Relaxed structures from a DFT study of LiTaO3 (R3c); LiNbO3-type structure, in shear on (01-12) along [0-111]

They can include metastable forms, forms that only their symmetry keeps from distorting, and reference structures, such as a clean host or a free molecule. Many lattices were held, and may come from another functional.

The crystal (LiTaO3), relaxed in r2SCAN with its shear strain held at 1.4% and its other strains free:
{"group": "Cc", "cell": {"a": 8.835, "b": 5.134, "c": 5.47, "beta": 122.24}, "sites": [["Li", "4a", 0.47, 0.2504, 0.1607], ["O", "4a", 0.0131, 0.1248, 0.3046], ["O", "4a", 0.2081, 0.429, 0.8056], ["O", "4a", 0.3337, 0.0551, 0.3035], ["Ta", "4a", 0.2542, 0.2501, 0.5126]]}

The crystal (LiTaO3), relaxed in r2SCAN with its shear strain held at 3.5% and its other strains free:
{"group": "Cc", "cell": {"a": 8.75, "b": 5.132, "c": 5.466, "beta": 121.35}, "sites": [["Li", "4a", 0.4689, 0.2515, 0.1578], ["O", "4a", 0.0135, 0.125, 0.3058], ["O", "4a", 0.2082, 0.4283, 0.808], ["O", "4a", 0.3343, 0.0556, 0.3026], ["Ta", "4a", 0.2541, 0.2501, 0.5129]]}

The crystal (LiTaO3), relaxed in r2SCAN with its shear strain held at 7% and its other strains free:
{"group": "Cc", "cell": {"a": 8.613, "b": 5.13, "c": 5.456, "beta": 119.82}, "sites": [["Li", "4a", 0.4669, 0.2535, 0.1525], ["O", "4a", 0.0144, 0.1252, 0.308], ["O", "4a", 0.2083, 0.427, 0.8121], ["O", "4a", 0.3356, 0.0563, 0.3013], ["Ta", "4a", 0.2539, 0.2502, 0.5131]]}

The crystal (LiTaO3), relaxed in r2SCAN with its shear strain held at 10.5% and its other strains free:
{"group": "Cc", "cell": {"a": 8.499, "b": 5.126, "c": 5.442, "beta": 118.14}, "sites": [["Li", "4a", 0.465, 0.2548, 0.1482], ["O", "4a", 0.0159, 0.1251, 0.3104], ["O", "4a", 0.2086, 0.4263, 0.8154], ["O", "4a", 0.3371, 0.0561, 0.3003], ["Ta", "4a", 0.2525, 0.2494, 0.5126]]}

The crystal (LiTaO3), relaxed in r2SCAN with its shear strain held at 14% and its other strains free:
{"group": "Cc", "cell": {"a": 8.421, "b": 5.119, "c": 5.42, "beta": 116.27}, "sites": [["Li", "4a", 0.4627, 0.2565, 0.1436], ["O", "4a", 0.0181, 0.1246, 0.3142], ["O", "4a", 0.2094, 0.4257, 0.8186], ["O", "4a", 0.3386, 0.0554, 0.2989], ["Ta", "4a", 0.2502, 0.2476, 0.5116]]}

The crystal (LiTaO3), relaxed in r2SCAN with its shear strain held at 21% and its other strains free:
{"group": "Cc", "cell": {"a": 8.855, "b": 5.088, "c": 5.334, "beta": 110.69}, "sites": [["Li", "4a", 0.0596, 0.2805, 0.8822], ["O", "4a", 0.1625, 0.0513, 0.7099], ["O", "4a", 0.2713, 0.4359, 0.1734], ["O", "4a", 0.4659, 0.1179, 0.6564], ["Ta", "4a", 0.2617, 0.2328, 0.4911]]}

The crystal (LiTaO3), relaxed in r2SCAN with its shear strain held at 19.25% and its other strains free:
{"group": "Cc", "cell": {"a": 8.503, "b": 5.094, "c": 5.376, "beta": 112.81}, "sites": [["Li", "4a", 0.4555, 0.2642, 0.1338], ["O", "4a", 0.0256, 0.1196, 0.3286], ["O", "4a", 0.2146, 0.429, 0.8211], ["O", "4a", 0.3401, 0.0527, 0.2949], ["Ta", "4a", 0.2432, 0.2406, 0.5085]]}

The crystal (LiTaO3), relaxed in r2SCAN with its shear strain held at 17.5% and its other strains free:
{"group": "Cc", "cell": {"a": 8.427, "b": 5.106, "c": 5.392, "beta": 114.1}, "sites": [["Li", "4a", 0.4583, 0.2606, 0.1371], ["O", "4a", 0.0223, 0.1222, 0.3218], ["O", "4a", 0.2121, 0.427, 0.8211], ["O", "4a", 0.34, 0.0538, 0.297], ["Ta", "4a", 0.2462, 0.2438, 0.51]]}

The crystal (LiTaO3), relaxed in PBEsol with its shear strain held at 1.4% and its other strains free:
{"group": "Cc", "cell": {"a": 8.846, "b": 5.139, "c": 5.466, "beta": 122.32}, "sites": [["Li", "4a", 0.4706, 0.2504, 0.1619], ["O", "4a", 0.0127, 0.126, 0.3039], ["O", "4a", 0.2084, 0.4294, 0.8049], ["O", "4a", 0.3328, 0.0545, 0.3027], ["Ta", "4a", 0.2545, 0.2501, 0.5136]]}

The crystal (LiTaO3), relaxed in PBEsol with its shear strain held at 3.5% and its other strains free:
{"group": "Cc", "cell": {"a": 8.759, "b": 5.138, "c": 5.462, "beta": 121.44}, "sites": [["Li", "4a", 0.4693, 0.2517, 0.159], ["O", "4a", 0.0131, 0.1262, 0.3051], ["O", "4a", 0.2085, 0.4286, 0.8075], ["O", "4a", 0.3335, 0.0552, 0.3016], ["Ta", "4a", 0.2546, 0.2503, 0.5138]]}

The crystal (LiTaO3), relaxed in PBEsol with its shear strain held at 7% and its other strains free:
{"group": "Cc", "cell": {"a": 8.62, "b": 5.135, "c": 5.453, "beta": 119.91}, "sites": [["Li", "4a", 0.4674, 0.2536, 0.1541], ["O", "4a", 0.014, 0.1264, 0.307], ["O", "4a", 0.2086, 0.4271, 0.8117], ["O", "4a", 0.3346, 0.056, 0.3001], ["Ta", "4a", 0.2544, 0.2503, 0.5141]]}

The crystal (LiTaO3), relaxed in PBEsol with its shear strain held at 10.5% and its other strains free:
{"group": "Cc", "cell": {"a": 8.501, "b": 5.131, "c": 5.437, "beta": 118.25}, "sites": [["Li", "4a", 0.4653, 0.2553, 0.1492], ["O", "4a", 0.0154, 0.1264, 0.3095], ["O", "4a", 0.2089, 0.4263, 0.8154], ["O", "4a", 0.3362, 0.0558, 0.2991], ["Ta", "4a", 0.2532, 0.2496, 0.5138]]}

The crystal (LiTaO3), relaxed in PBEsol with its shear strain held at 14% and its other strains free:
{"group": "Cc", "cell": {"a": 8.414, "b": 5.126, "c": 5.417, "beta": 116.41}, "sites": [["Li", "4a", 0.4624, 0.257, 0.1438], ["O", "4a", 0.0175, 0.1261, 0.313], ["O", "4a", 0.2099, 0.4258, 0.819], ["O", "4a", 0.338, 0.055, 0.2983], ["Ta", "4a", 0.2511, 0.248, 0.5129]]}

The crystal (LiTaO3), relaxed in PBEsol with its shear strain held at 21% and its other strains free:
{"group": "Cc", "cell": {"a": 8.857, "b": 5.1, "c": 5.326, "beta": 110.76}, "sites": [["Li", "4a", 0.0609, 0.2842, 0.8819], ["O", "4a", 0.1631, 0.0519, 0.7112], ["O", "4a", 0.2692, 0.4372, 0.1725], ["O", "4a", 0.4666, 0.1212, 0.6578], ["Ta", "4a", 0.2612, 0.2324, 0.4895]]}

The crystal (LiTaO3), relaxed in PBEsol with its shear strain held at 19.25% and its other strains free:
{"group": "Cc", "cell": {"a": 8.462, "b": 5.106, "c": 5.371, "beta": 113.03}, "sites": [["Li", "4a", 0.4541, 0.2663, 0.133], ["O", "4a", 0.0242, 0.1229, 0.3252], ["O", "4a", 0.2159, 0.4286, 0.8235], ["O", "4a", 0.3399, 0.0529, 0.2946], ["Ta", "4a", 0.2448, 0.2413, 0.5107]]}

The crystal (LiTaO3), relaxed in PBEsol with its shear strain held at 17.5% and its other strains free:
{"group": "Cc", "cell": {"a": 8.402, "b": 5.114, "c": 5.388, "beta": 114.29}, "sites": [["Li", "4a", 0.4583, 0.2619, 0.1381], ["O", "4a", 0.0211, 0.1245, 0.3193], ["O", "4a", 0.2126, 0.4267, 0.822], ["O", "4a", 0.3395, 0.0539, 0.2961], ["Ta", "4a", 0.2475, 0.2444, 0.5114]]}

The crystal (LiTaO3), relaxed in RPBE with its shear strain held at 1.4% and its other strains free:
{"group": "Cc", "cell": {"a": 9.029, "b": 5.244, "c": 5.573, "beta": 122.33}, "sites": [["Li", "4a", 0.4703, 0.2502, 0.1611], ["O", "4a", 0.0144, 0.1321, 0.3058], ["O", "4a", 0.2115, 0.4343, 0.8064], ["O", "4a", 0.3298, 0.0533, 0.3043], ["Ta", "4a", 0.253, 0.25, 0.5094]]}

The crystal (LiTaO3), relaxed in RPBE with its shear strain held at 3.5% and its other strains free:
{"group": "Cc", "cell": {"a": 8.947, "b": 5.242, "c": 5.565, "beta": 121.4}, "sites": [["Li", "4a", 0.4688, 0.2509, 0.1585], ["O", "4a", 0.0151, 0.1321, 0.3071], ["O", "4a", 0.2119, 0.4334, 0.8089], ["O", "4a", 0.3307, 0.0543, 0.3032], ["Ta", "4a", 0.2525, 0.2498, 0.5093]]}

The crystal (LiTaO3), relaxed in RPBE with its shear strain held at 7% and its other strains free:
{"group": "Cc", "cell": {"a": 8.831, "b": 5.236, "c": 5.55, "beta": 119.74}, "sites": [["Li", "4a", 0.4662, 0.2524, 0.1536], ["O", "4a", 0.0167, 0.1316, 0.3099], ["O", "4a", 0.2126, 0.4324, 0.8125], ["O", "4a", 0.3325, 0.0548, 0.3022], ["Ta", "4a", 0.2509, 0.2489, 0.5089]]}

The crystal (LiTaO3), relaxed in RPBE with its shear strain held at 10.5% and its other strains free:
{"group": "Cc", "cell": {"a": 8.76, "b": 5.225, "c": 5.525, "beta": 117.84}, "sites": [["Li", "4a", 0.4628, 0.2537, 0.1472], ["O", "4a", 0.0195, 0.1304, 0.3147], ["O", "4a", 0.2141, 0.4323, 0.8155], ["O", "4a", 0.3344, 0.0542, 0.3014], ["Ta", "4a", 0.2482, 0.2468, 0.5082]]}

The crystal (LiTaO3), relaxed in RPBE with its shear strain held at 14% and its other strains free:
{"group": "Cc", "cell": {"a": 8.857, "b": 5.207, "c": 5.483, "beta": 115.31}, "sites": [["Li", "4a", 0.4552, 0.2579, 0.1361], ["O", "4a", 0.0259, 0.1276, 0.326], ["O", "4a", 0.2194, 0.4348, 0.8183], ["O", "4a", 0.3355, 0.052, 0.2994], ["Ta", "4a", 0.243, 0.2414, 0.5073]]}

The crystal (LiTaO3), relaxed in RPBE with its shear strain held at 12.25% and its other strains free:
{"group": "Cc", "cell": {"a": 8.768, "b": 5.217, "c": 5.507, "beta": 116.72}, "sites": [["Li", "4a", 0.4606, 0.2545, 0.1435], ["O", "4a", 0.0218, 0.1293, 0.3188], ["O", "4a", 0.2155, 0.4329, 0.8164], ["O", "4a", 0.3351, 0.0535, 0.3004], ["Ta", "4a", 0.2461, 0.2448, 0.5078]]}

The crystal (LiTaO3), relaxed in RPBE with its shear strain held at 12.88% and its other strains free:
{"group": "Cc", "cell": {"a": 8.781, "b": 5.213, "c": 5.5, "beta": 116.28}, "sites": [["Li", "4a", 0.4595, 0.2561, 0.1425], ["O", "4a", 0.0229, 0.1285, 0.3206], ["O", "4a", 0.2162, 0.4334, 0.8167], ["O", "4a", 0.3353, 0.0532, 0.2998], ["Ta", "4a", 0.2451, 0.2438, 0.5074]]}
